Relaxed structures: amorphous Si74H26 at 2.162 g/cm³

A learned potential made each cell by melting and quenching, and DFT then relaxed it at 0 K.

A cell of the glass, at a fixed density (H32Si91), relaxed in r2SCAN+rVV10:
123
Lattice="12.5734 0 0 0 12.5734 0 0 0 12.5734" pbc="T T T"
Si 2.58 2.585 0.012
Si 1.1 6.607 0.039
Si 0.297 2.087 0.231
Si 6.068 9.116 0.297
Si 6.736 0.935 0.526
Si 11.527 7.328 0.71
Si 5.098 5.387 0.892
Si 11.285 3.511 1.046
Si 7.367 5.073 1.115
H 1.787 12.134 1.135
Si 4.5 7.651 1.167
Si 9.74 10.8 1.376
H 0.245 10.075 1.508
Si 9.589 2.095 1.637
Si 7.372 2.83 1.736
Si 3.475 3.892 1.708
Si 0.763 0.424 1.758
H 3.809 0.463 1.813
Si 11.526 9.394 1.81
Si 7.64 9.862 1.801
H 2.557 10.334 1.77
Si 1.71 5.401 1.943
H 12.219 12.11 2.135
Si 6.631 11.926 2.273
Si 9.831 0.11 2.834
Si 12.279 4.565 2.794
Si 10.873 6.365 2.755
Si 8.572 5.984 2.858
Si 4.467 12.354 2.971
Si 3.119 10.411 3.151
Si 3.953 8.231 3.34
Si 7.829 8.152 3.351
H 11.027 0.132 3.71
Si 1.508 1.511 3.692
Si 3.259 3.047 3.835
Si 2.314 6.662 3.812
Si 11.367 8.373 3.912
Si 7.83 0.325 3.989
Si 6.989 2.526 3.971
H 1.95 10.566 4.069
Si 12.438 2.944 4.432
Si 4.897 1.601 4.481
Si 5.889 7.921 4.549
H 12.058 10.829 4.472
H 9.474 2.022 4.557
Si 7.956 4.597 4.661
Si 9.335 8.922 4.946
H 9.303 10.427 4.91
Si 0.62 7.598 5.074
Si 2.819 4.866 5.242
Si 10.519 2.424 5.534
Si 1.679 0.301 5.651
Si 6.297 5.845 5.657
Si 12.402 11.52 5.744
Si 0.716 4.345 6.038
Si 7.022 11.92 5.955
Si 9.806 4.598 6.114
Si 11.713 6.045 6.082
Si 6.225 9.649 6.097
Si 5.187 0.775 6.638
H 1.345 1.397 6.637
Si 10.885 0.416 6.687
Si 4.545 4.768 6.786
Si 1.966 8.438 6.87
Si 3.404 11.891 6.851
Si 8.135 8.561 6.957
Si 4.054 9.646 6.998
H 7.295 2.777 7.178
H 4.638 7.645 7.165
Si 8.906 11.996 7.321
Si 0.518 10.172 7.49
Si 7.287 6.539 7.679
H 11.591 0.665 7.988
Si 4.711 2.707 7.95
Si 1.241 4.362 8.245
Si 4.975 6.594 8.191
Si 11.858 6.9 8.236
H 12.328 3.352 8.256
Si 8.919 4.984 8.258
Si 9.264 9.936 8.36
Si 1.597 6.692 8.534
H 4.166 9.525 8.485
Si 7.823 2.961 8.583
H 10.272 2.614 8.679
Si 11.415 9.152 8.688
Si 2.022 11.488 8.682
H 5.802 11.445 8.774
Si 2.616 2.697 8.942
Si 8.364 0.72 9.123
Si 11.374 3.27 9.459
Si 10.73 5.486 9.664
H 2.665 10.598 9.692
Si 1.526 0.829 9.796
Si 5.94 3.299 9.863
Si 6.732 11.777 9.9
Si 8.07 9.912 10.338
Si 4.609 7.235 10.377
Si 1.178 5.527 10.53
H 4.33 0.798 10.583
H 7.853 5.117 10.623
Si 10.044 0.309 10.67
Si 12.081 1.457 10.727
H 10.003 8.077 10.662
H 5.867 2.167 10.82
Si 2.898 4.032 10.839
Si 11.903 9.909 10.835
H 0.293 11.058 10.812
Si 6.783 8.018 10.986
Si 4.942 5.041 11.117
H 5.893 12.116 11.066
Si 3.147 0.62 11.461
H 8.511 2.87 11.501
Si 10.165 6.827 11.473
H 0.016 8.854 11.627
Si 9.871 10.774 11.619
Si 7.994 6.127 11.71
H 2.614 9.4 11.778
Si 2.966 7.967 12.006
Si 8.771 1.525 12.129
H 3.281 11.891 12.169
H 5.251 10.285 12.406
H 5.402 1.026 12.453
H 10.774 4.396 12.523

A cell of the glass, at a fixed density (H32Si91), relaxed in r2SCAN+rVV10:
123
Lattice="12.5734 0 0 0 12.5734 0 0 0 12.5734" pbc="T T T"
H 2.494 0.886 0.129
H 0.713 6.671 0.139
Si 5.055 11.035 0.133
H 11.835 3.97 0.168
Si 9.475 6.048 0.246
Si 6.996 9.659 0.203
H 0.397 12.057 0.65
Si 8.759 0.752 0.768
H 2.613 5.906 0.842
H 0.474 1.995 0.95
H 4.162 3.496 1.115
Si 6.824 2.013 1.233
H 3.285 8.088 1.186
Si 10.693 9.718 1.214
Si 8.648 10.982 1.173
H 2.061 11.234 1.243
Si 1.84 1.557 1.291
H 0.899 8.452 1.428
H 0.543 5.168 1.7
Si 11.967 11.722 1.711
H 11.28 2.225 1.919
Si 1.982 5.306 2.036
Si 5.379 6.304 2.024
Si 3.066 3.299 2.122
Si 6.845 8.18 2.079
Si 2.21 8.515 2.142
Si 10.563 0.968 2.267
H 1.756 0.605 2.422
Si 4.658 11.45 2.398
Si 9.309 5.454 2.523
Si 2.463 10.742 2.588
Si 7.848 3.609 2.696
H 4.167 6.871 2.689
Si 5.478 1.005 2.904
H 12.002 3.826 2.963
Si 10.846 8.488 3.309
Si 5.901 4.545 3.437
Si 6.095 9.909 3.421
Si 7.995 11.242 3.444
Si 8.659 7.501 3.479
Si 11.248 4.865 3.699
Si 0.56 11.45 3.714
Si 2.083 6.874 3.753
Si 4.398 2.794 3.907
H 1.105 3.587 4.237
Si 12.354 6.862 4.279
H 3.09 0.346 4.56
Si 6.868 0.394 4.61
Si 10.134 1.017 4.6
Si 8.21 2.301 4.602
Si 11.574 10.108 4.801
Si 1.678 0.46 5.022
Si 9.654 11.364 5.036
Si 4.022 7.207 5.147
Si 1.011 2.629 5.372
Si 5.861 5.756 5.376
Si 5.143 9.293 5.396
Si 7.815 7.044 5.654
Si 10.991 4.315 5.943
Si 11.494 2.064 6.158
H 1.708 9.867 6.173
Si 4.203 2.494 6.262
Si 3.727 10.808 6.376
H 1.571 0.02 6.455
Si 7.99 3.447 6.648
H 12.22 4.911 6.582
H 3.437 7.045 6.559
Si 0.312 9.489 6.62
Si 9.167 5.465 6.737
Si 0.055 7.154 6.66
Si 6.956 8.913 6.828
Si 8.345 10.78 6.839
Si 5.753 4.044 6.974
Si 4.642 0.285 7.214
Si 2.219 3.415 7.197
H 11.379 6.992 7.472
Si 6.953 12.55 7.536
Si 1.684 5.782 7.844
Si 12.086 0.881 8.137
Si 11.991 11.009 8.147
Si 8.196 1.801 8.273
Si 3.675 6.997 8.348
Si 3.829 9.43 8.298
Si 9.843 10.182 8.542
H 10.964 3.374 8.872
Si 5.256 5.189 8.94
Si 9.422 6.083 8.947
Si 1.701 1.936 9.015
Si 6.088 9.382 9.057
Si 3.471 0.299 9.323
Si 10.143 0.994 9.602
Si 11.054 4.603 9.724
Si 6.747 11.608 9.677
Si 7.462 5.162 9.795
Si 2.624 10.728 9.82
Si 0.639 5.399 9.899
Si 9.505 8.285 9.894
H 3.596 7.228 10.017
Si 0.35 10.965 10.243
Si 9.034 11.583 10.176
Si 7.572 2.878 10.257
Si 1.969 3.629 10.708
Si 7.339 8.424 10.813
Si 4.327 4.107 10.924
H 1.045 8.316 10.928
Si 5.177 0.165 11.028
Si 11.91 0.309 11.107
H 12.293 9.935 11.113
Si 0.23 7.173 11.41
H 0.119 1.515 11.464
Si 9.413 2.186 11.532
Si 3.737 7.522 11.546
H 9.533 11.037 11.472
Si 5.791 2.347 11.645
Si 7.35 6.291 11.759
H 2.465 6.812 11.807
Si 3.34 9.794 11.782
Si 10.574 4.15 11.956
Si 10.667 7.994 11.975
H 1.509 3.252 12.074
Si 5.144 5.869 12.339
H 11.041 12.485 12.253
H 2.077 9.707 12.554

A cell of the glass, at a fixed density (H32Si91), relaxed in r2SCAN+rVV10:
123
Lattice="12.5734 0 0 0 12.5734 0 0 0 12.5734" pbc="T T T"
H 2.243 2.268 0.013
Si 12.239 5.688 0.184
Si 11.477 7.877 0.242
Si 4.597 0.984 0.357
H 0.106 8.746 0.447
Si 4.358 7.041 0.496
Si 6.948 0.325 0.637
Si 7.775 2.445 0.864
Si 4.285 3.348 0.869
H 2.016 9.677 0.858
Si 4.756 9.323 1.042
Si 1.495 11.057 1.025
Si 10.025 2.986 1.089
Si 12.129 2.216 1.53
Si 7.739 5.862 1.599
Si 6.928 9.596 1.623
Si 10.19 10.857 1.637
H 6.286 5.562 1.674
Si 2.971 0.099 1.81
H 2.093 1.289 2.042
Si 0.347 4.359 1.983
H 10.054 4.092 2.077
Si 10.208 8.554 2.055
Si 6.089 3.024 2.332
Si 2.645 4.275 2.334
H 2.01 7.319 2.302
Si 7.989 11.582 2.306
H 3.695 9.475 2.436
H 8.396 4.924 2.534
Si 3.266 6.521 2.497
Si 8.089 7.868 2.574
Si 12.381 11.184 2.647
H 0.091 7.262 3.231
Si 12.378 0.821 3.324
H 6.416 4.074 3.324
H 12.337 4.764 3.292
H 9.688 3.9 3.701
Si 11.282 7.423 3.749
H 10.611 6.089 3.794
Si 4.151 10.056 3.849
Si 5.401 1.457 3.872
Si 3.891 12.304 3.875
Si 8.657 12.022 4.517
Si 10.49 0.869 4.592
H 6.65 1.032 4.568
Si 2.393 3.684 4.565
H 6.215 5.462 4.693
H 0.789 6.409 4.742
Si 3.897 7.189 4.687
Si 0.412 10.017 4.704
Si 1.24 1.748 4.9
Si 9.89 3.1 4.925
Si 7.854 8.206 4.893
Si 5.643 8.783 4.996
Si 2.487 9.004 5.123
Si 4.415 2.923 5.39
Si 9.233 10 5.53
Si 0.902 5.206 5.6
H 3.796 6.031 5.633
Si 11.244 8.807 5.586
Si 2.605 0.158 5.791
Si 6.08 4.43 5.772
Si 7.889 2.932 6.066
Si 11.522 4.063 6.284
Si 7.86 0.607 6.41
Si 0.746 11.477 6.484
Si 11.419 0.292 6.68
Si 0.144 2.171 6.915
Si 4.239 1.3 7.042
Si 7.816 7.205 7.033
Si 5.405 10.103 6.986
Si 3.239 9.373 7.349
Si 5.948 12.352 7.381
Si 1.32 6.038 7.703
Si 6.392 5.512 7.828
H 0.912 7.47 7.773
H 3.437 8.015 7.934
Si 9.167 10.27 7.929
Si 9.534 0.033 8.021
Si 11.008 8.75 7.986
Si 8.041 3.889 8.157
Si 10.281 4.676 8.155
H 2.709 5.894 8.166
Si 7.121 9.132 8.191
H 3.92 4.171 8.279
Si 9.72 6.863 8.339
Si 1.619 10.578 8.442
H 0.407 5.277 8.596
Si 3.687 2.771 8.721
Si 1.544 1.984 8.791
H 11.581 12.387 9.448
H 3.817 6.734 9.492
Si 12.481 9.436 9.638
Si 6.381 0.243 9.665
Si 2.249 12.459 9.711
Si 7.437 2.382 9.811
Si 5.168 6.198 9.783
Si 9.58 1.505 9.919
Si 10.901 3.419 9.948
H 4.255 2.628 10.098
Si 6.622 8.032 10.16
H 1.639 6.351 10.306
Si 0.534 3.205 10.427
Si 8.711 7.17 10.426
H 0.704 8.488 10.474
Si 11.69 11.421 10.596
Si 4.334 0.003 10.807
H 3.498 9.438 10.818
Si 10.304 8.7 11.003
H 9.897 0.833 11.217
Si 1.347 5.235 11.235
Si 7.646 11.637 11.313
Si 7.077 3.754 11.645
Si 4.363 10.372 11.609
Si 0.961 12.203 11.652
Si 6.61 9.625 11.79
Si 9.824 10.822 11.826
Si 5.106 5.005 11.887
Si 10.468 4.433 11.954
H 2.61 4.922 11.954
Si 8.499 5.527 11.975
H 3.165 7.307 12.192
Si 0.841 1.837 12.251

A cell of the glass, at a fixed density (H32Si91), relaxed in r2SCAN+rVV10:
123
Lattice="12.5734 0 0 0 12.5734 0 0 0 12.5734" pbc="T T T"
Si 4.242 5.247 0.023
H 11.95 11.118 0.07
Si 0.08 9.832 0.204
Si 0.79 3.744 0.341
Si 10.528 6.548 0.325
Si 11.132 4.362 0.382
Si 5.227 7.449 0.449
H 9.939 9.427 0.407
Si 11.426 1.067 0.632
H 7.428 1.253 0.598
H 1.902 11.53 0.635
Si 2.05 5.642 0.668
Si 4.196 9.561 0.764
H 2.275 1.31 1.024
Si 8.686 9.339 1.229
Si 7.671 4.371 1.282
Si 7.837 11.447 1.468
Si 2.443 12.515 1.61
Si 5.419 4.107 1.694
Si 9.64 0.335 1.929
H 8.991 1.669 2.146
Si 0.089 2.394 2.153
Si 11.121 7.383 2.442
Si 0.006 9.169 2.43
Si 6.005 7.215 2.629
Si 4.581 12.36 2.596
Si 5.142 2.037 2.723
Si 10.851 3.751 2.664
Si 1.577 5.975 2.934
Si 8.092 6.355 3.061
Si 3.673 9.423 3.133
Si 9.223 8.313 3.188
Si 8.595 3.526 3.43
Si 6.583 11.241 3.374
Si 11.949 5.561 3.543
Si 5.008 5.44 3.594
Si 1.767 8.168 3.594
Si 1.405 12.188 3.662
Si 5.841 9.107 3.91
Si 12.116 10.901 3.93
Si 1.326 1.843 4.088
Si 10.428 12.442 4.053
Si 3.462 2.701 4.197
Si 6.873 1.982 4.339
Si 2.979 4.947 4.447
Si 3.393 11.359 4.367
Si 8.285 5.219 5.054
Si 8.81 11.327 5.186
Si 9.062 9.08 5.336
Si 6.87 12.464 5.388
Si 6.047 4.992 5.603
Si 12.02 6.052 5.786
Si 0.749 8.03 5.75
Si 10.852 1.242 5.942
Si 5.166 2.812 5.851
Si 6.894 8.699 5.954
H 9.756 2.252 6.067
Si 0.025 10.207 6.093
Si 0.392 2.246 6.166
H 10.17 8.537 6.166
Si 3.783 10.641 6.561
Si 9.9 5.732 6.687
Si 2.805 5.192 6.829
Si 5.842 6.931 6.895
H 6.612 9.822 6.907
H 11.335 10.281 6.85
Si 0.606 4.394 7.031
H 10.668 0.258 7.053
Si 5.399 12.152 7.221
H 10.137 4.4 7.333
Si 2.16 7.333 7.414
Si 4.116 8.492 7.404
Si 1.697 11.265 7.365
Si 1.881 1.039 7.544
H 7.846 3.467 7.584
Si 4.255 1.594 7.657
H 9.751 10.483 7.931
H 8.234 0.205 8.098
H 5.46 3.973 8.21
H 8.574 8.266 8.183
H 6.143 11.687 8.425
Si 4.418 4.95 8.639
Si 9.443 7.109 8.56
H 11.319 2.255 8.747
H 1.497 10.707 8.742
H 11.766 11.419 8.932
Si 8.214 3.578 9.03
Si 10.702 10.393 9.085
Si 6.046 6.567 9.17
Si 0.138 4.779 9.292
Si 0.875 7.016 9.352
Si 11.379 8.174 9.381
Si 8.544 0.504 9.528
H 6.897 9.804 9.47
Si 10.073 2.266 9.57
H 11.252 4.764 9.637
Si 4.62 8.306 9.683
Si 1.366 1.146 9.824
H 3.786 11.596 9.785
Si 8.11 5.721 9.904
Si 4.697 1.996 9.97
H 0.121 0.396 10.148
Si 6.978 2.083 10.321
H 3.502 7.603 10.374
H 4.899 9.522 10.487
Si 3.363 0.209 10.583
Si 3.641 4.012 10.611
Si 1.377 3.323 10.683
H 2.431 10.022 10.656
Si 9.243 11.19 10.697
Si 7.323 9.914 10.895
Si 1.409 7.263 11.642
Si 11.75 7.998 11.666
Si 10.182 2.552 11.874
Si 2.232 9.431 12.012
H 9.848 11.68 11.962
H 3.354 12.416 12.012
H 5.492 12.373 11.99
Si 8.385 6.027 12.225
Si 7.343 8.077 12.322
H 12.291 0.217 12.368
Si 7.885 2.472 12.437
Si 6.024 11.082 12.508

A cell of the glass, at a fixed density (H32Si91), relaxed in r2SCAN+rVV10:
123
Lattice="12.5734 0 0 0 12.5734 0 0 0 12.5734" pbc="T T T"
Si 5.201 8.661 0.164
H 8.342 12.351 0.152
H 10.511 0.469 0.295
Si 8.433 7.647 0.509
Si 11.839 8.591 0.535
H 2.675 4.854 0.612
H 0.093 5.271 0.6
H 12.482 12.431 0.627
Si 7.813 2.384 0.747
Si 0.654 6.668 0.668
Si 1.285 9.702 0.788
H 9.928 10.784 0.891
Si 9.76 5.753 0.992
Si 9.625 12.223 1.148
Si 6.034 10.558 1.204
Si 4.695 12.429 1.213
Si 7.707 4.577 1.309
Si 3.963 5.045 1.322
H 0.211 1.8 1.363
H 9.035 1.818 1.415
Si 0.649 11.69 1.68
Si 4.381 7.33 1.869
Si 5.995 1.603 2.072
Si 10.529 9.083 2.434
Si 2.725 12.382 2.388
H 12.554 3.864 2.457
Si 2.695 8.807 2.463
Si 0.264 2.429 2.709
Si 4.309 3.189 2.681
Si 8.34 8.383 2.7
Si 1.25 7.08 2.873
Si 6.679 9.873 3.306
Si 9.271 0.107 3.395
Si 2.496 1.87 3.375
Si 10.489 5.826 3.404
H 1.887 4.169 3.488
Si 7.158 4.806 3.539
Si 11.8 7.725 3.72
Si 5.49 7.897 3.819
Si 12.261 11.721 3.817
Si 3.03 10.621 3.899
Si 11.286 1.221 3.969
Si 7.109 1.171 4.126
Si 10.24 10.646 4.086
H 9.768 3.071 4.158
Si 8.42 6.6 4.221
Si 1.531 5.33 4.354
Si 8.353 3.152 4.644
Si 5.18 4.168 4.583
Si 6.585 11.559 4.923
Si 11.847 4.866 5.032
Si 1.14 10.636 5.21
H 11.128 1.575 5.403
H 11.886 3.423 5.41
Si 3.353 1.256 5.493
Si 3.523 5.561 5.492
Si 3.972 7.822 5.58
Si 4.313 11.594 5.554
Si 0.016 8.67 5.685
Si 5.479 2.201 5.76
Si 10.525 9.572 6.245
H 0.412 1.023 6.5
Si 7.898 6.463 6.51
H 1.335 11.348 6.507
Si 1.627 7.354 6.693
Si 8.1 4.071 6.792
H 10.411 0.11 6.882
H 3.326 5.094 6.88
Si 5.786 7.468 6.992
Si 7.567 11.225 6.973
Si 1.66 1.593 7.076
Si 11.115 5.794 7.059
Si 9.852 11.423 7.436
Si 9.812 7.732 7.525
H 6.798 12.335 7.626
Si 3.699 10.893 7.733
Si 6.438 2.778 7.819
H 3.494 3.548 7.956
Si 0.602 5.677 8.074
Si 2.529 8.891 8.133
Si 6.736 9.339 8.065
Si 9.93 4.119 8.175
Si 1.037 3.395 8.435
H 11.325 1.15 8.537
Si 2.77 0.278 8.611
H 4.06 1.078 8.59
H 8.729 0.757 8.671
H 0.358 11.176 8.698
Si 4.661 3.933 8.783
Si 5.105 6.219 8.857
H 10.058 11.358 8.915
Si 11.48 2.562 8.981
Si 8.348 8.31 9.321
Si 11.559 8.47 9.332
Si 0.819 9.876 9.298
Si 7.567 1.384 9.358
Si 5.31 10.554 9.392
H 1.846 3.269 9.683
Si 7.201 6.4 9.848
Si 3.413 7.54 9.841
Si 12.321 6.431 10.139
H 4.347 3.453 10.151
Si 8.813 4.78 10.164
Si 6.225 12.408 10.457
Si 2.344 0.161 10.894
Si 4.031 9.436 10.963
Si 8.517 2.634 11.086
H 2.17 5.028 11.135
Si 10.89 2.814 11.211
Si 1.798 6.476 11.197
Si 11.014 9.67 11.223
H 11.438 11.107 11.184
Si 1.976 10.466 11.278
H 1.282 1.099 11.366
H 5.86 3.976 11.434
Si 8.765 9.324 11.417
Si 10.729 5.156 11.46
Si 4.446 0.764 11.692
H 4.576 2.244 11.837
Si 6.58 7.01 11.944
Si 7.443 11.143 12.021
H 11.683 2.034 12.2
Si 5.833 4.955 12.554

A cell of the glass, at a fixed density (H32Si91), relaxed in r2SCAN+rVV10:
123
Lattice="12.5734 0 0 0 12.5734 0 0 0 12.5734" pbc="T T T"
H 4.348 0.501 0.017
Si 5.794 9.393 0.221
Si 8.586 4.303 0.276
H 2.733 9.118 0.404
Si 1.713 5.492 0.792
Si 4.483 3.292 0.925
Si 11.984 5.668 1.033
Si 11.956 7.94 1.196
Si 9.728 8.532 1.178
Si 9.368 10.812 1.189
Si 4.902 1.081 1.28
Si 11.081 1.591 1.307
Si 3.853 8.794 1.317
Si 7.21 5.856 1.427
Si 7.121 0.617 1.471
Si 0.834 1.604 1.483
Si 2.265 3.389 1.463
Si 7.096 10.885 1.578
Si 9.496 3.12 2.05
Si 3.341 6.63 2.111
Si 0.11 11.025 2.139
Si 5.162 5.035 2.309
Si 10.701 12.198 2.48
Si 8.509 7.193 2.801
Si 11.033 4.715 2.9
Si 3.846 0.013 3.02
Si 0.385 8.97 3.048
Si 4.057 10.26 3.092
Si 1.553 0.077 3.16
Si 7.906 1.938 3.306
Si 6.312 10.254 3.656
Si 2.391 3.523 3.78
H 8.06 4.279 4.127
Si 9.877 0.951 4.205
Si 0.231 4.294 4.315
Si 10.176 6.421 4.25
Si 2.623 7.063 4.332
Si 7.342 8.398 4.394
Si 4.57 4.273 4.472
Si 2.437 9.388 4.482
Si 11.66 8.101 4.749
Si 1.269 1.745 4.874
Si 4.91 0.506 5.055
Si 11.605 2.342 5.064
H 12.247 11.247 5.146
Si 1.166 11.343 5.171
Si 0.607 6.395 5.27
H 8.462 8.882 5.251
Si 6.839 11.778 5.311
H 9.749 10.668 5.405
Si 7.909 4.58 5.576
H 6.842 5.616 5.656
Si 4.25 6.188 5.728
Si 9.116 11.979 5.727
Si 5.65 7.985 5.934
Si 5.218 2.603 5.968
H 8.211 1.627 6.391
Si 9.842 5.443 6.421
Si 3.912 9.499 6.36
Si 7.34 2.747 6.843
Si 11.071 8.933 6.847
Si 4.124 11.77 6.81
H 11.352 0.032 6.863
Si 10.978 3.472 6.944
H 9.601 9.025 6.948
H 1.039 8.574 7.019
Si 1.777 2.246 7.07
H 11.661 10.247 7.191
H 9.112 12.117 7.216
Si 1.918 11.545 7.389
Si 1.16 6.014 7.461
Si 6.267 11.747 7.605
Si 3.787 3.182 7.718
Si 3.398 5.522 7.771
H 11.507 7.936 7.85
Si 2.082 9.276 7.815
Si 0.443 3.923 7.865
H 6.021 5.171 7.872
Si 6.764 8.074 7.937
H 8.122 8.655 7.888
H 6.808 0.494 8.074
Si 11.337 0.309 8.328
H 0.619 6.882 8.533
Si 1.036 0.675 8.584
Si 8.987 5.513 8.622
Si 10.223 2.295 8.773
Si 6.757 6.005 8.876
Si 8.187 3.28 8.987
H 6.047 9.022 9.015
H 10.944 11.642 9.034
H 9.76 9.819 9.109
H 1.869 8.947 9.25
Si 6.75 10.465 9.454
H 5.168 1.04 9.63
Si 4.269 2.218 9.794
H 11.384 7.261 9.805
H 3.493 7.909 9.834
Si 3.582 6.436 9.905
Si 0.882 3.614 10.154
H 3.869 9.689 10.247
Si 10.175 6.574 10.327
Si 8.905 10.07 10.303
Si 2.1 1.623 10.397
Si 11.278 3.016 10.707
Si 5.59 5.877 10.849
H 0.657 6.67 10.774
Si 4.947 10.465 10.914
H 6.637 0.026 11.034
Si 1.7 5.638 11.049
Si 7.515 2.958 11.219
H 4.42 11.827 11.162
Si 5.3 3.617 11.366
Si 8.886 8.068 11.56
H 11.917 10.472 11.569
Si 9.584 11.894 11.643
Si 11.33 0.915 11.694
Si 7.723 0.729 11.806
Si 10.599 4.924 11.865
H 1.617 9.871 11.928
Si 1.036 0.452 12.06
Si 6.774 7.343 12.243
Si 0.563 10.809 12.371
H 0.004 8.387 12.487
